Relaxed crystal structures

Cu3TaTe2Se2 (Cmm2), relaxed in r2SCAN:
{"group": "Cmm2", "cell": {"a": 8.136, "b": 8.348, "c": 5.793}, "sites": [["Cu", "2a", 0, 0, 0], ["Cu", "4c", 0.25, 0.25, 0.489], ["Ta", "2a", 0, 0, 0.4945], ["Te", "4d", 0.2664, 0, 0.7567], ["Se", "4e", 0, 0.2383, 0.2514]]}
